Relaxed surfaces of Fe2B5C7 (Amm2)

Miller indices refer to the conventional cell with roughly a = 6.1 Å, b = 8.0 Å, c = 4.6 Å. A slab's termination, or an adsorbate's site, needn't be the most stable one. Unless it was free, the lattice is the bulk crystal's, which may come from another functional.

A (100) slab (10 B, 14 C and 4 Fe atoms), relaxed in PBEsol with the first 14 atoms held:
28
Lattice="4.5872 0 0 2.2936 4.007 0 0 0 24.5895" pbc="T T F"
Fe 4.586 0 10.023
C 1.544 0 11.537
C 3.049 0 11.537
C 0.795 1.254 11.537
B 3.814 1.349 11.537
B 6.108 2.658 11.537
C 3.088 2.753 11.537
Fe 4.586 0 13.052
C 1.478 0 14.529
B 3.022 0 14.529
C 3.858 1.287 14.529
B 0.797 1.373 14.529
B 3.091 2.634 14.529
C 1.564 2.72 14.529
Fe 0.002 0 7.245
C 1.477 0 8.545
B 3.004 0 8.577
C 3.854 1.288 8.554
B 0.802 1.387 8.577
B 3.096 2.62 8.577
C 1.561 2.719 8.554
Fe 0.011 0 15.972
C 1.509 0 17.521
C 3.017 0 17.5
C 0.789 1.258 17.495
B 3.795 1.337 17.525
C 3.082 2.749 17.495
B 6.089 2.67 17.525

A (100) slab (20 B, 28 C and 8 Fe atoms), relaxed in PBEsol with the first 26 atoms held:
56
Lattice="4.617 0 0 0.0594 7.9623 0 0 0 26.1041" pbc="T T F"
B 3.062 0.001 11.537
B 0.786 1.341 11.537
C 3.853 1.335 11.537
C 3.105 2.641 11.537
C 1.645 2.669 11.537
C 3.821 3.914 11.537
B 0.784 3.982 11.537
C 1.574 5.316 11.537
B 3.124 5.322 11.537
C 0.827 6.622 11.537
C 3.983 6.65 11.537
C 1.542 7.896 11.537
Fe 4.616 0.001 13.052
Fe 2.338 3.982 13.052
C 0.755 1.273 14.529
B 3.84 1.358 14.529
B 1.543 2.607 14.529
C 3.072 2.699 14.529
C 0.859 3.975 14.529
B 3.926 3.971 14.529
B 1.561 5.339 14.529
C 3.093 5.254 14.529
B 3.881 6.588 14.529
C 0.793 6.68 14.529
B 1.647 7.952 14.529
C 3.197 7.956 14.529
Fe 4.554 0.003 7.305
B 1.541 2.665 8.393
C 0.799 3.98 8.438
B 1.563 5.282 8.394
C 0.763 1.277 8.493
B 3.87 3.973 8.497
C 0.803 6.679 8.485
C 3.048 2.689 8.59
C 3.068 5.272 8.617
B 1.678 7.955 8.598
C 3.219 7.958 8.61
B 3.832 1.411 8.715
B 3.875 6.541 8.718
Fe 0.027 0 10.027
Fe 2.31 3.977 10.022
Fe 2.326 3.987 15.985
Fe 0.082 7.949 16.003
C 3.114 2.6 17.436
B 0.761 4.002 17.449
B 3.132 5.364 17.4
C 3.85 1.331 17.521
C 1.644 2.661 17.516
C 3.807 3.899 17.466
C 1.558 5.348 17.47
C 3.985 6.659 17.514
B 0.768 1.316 17.605
C 0.816 6.666 17.553
C 1.554 7.909 17.571
B 3.131 7.96 17.568
Fe 2.339 4.027 18.808
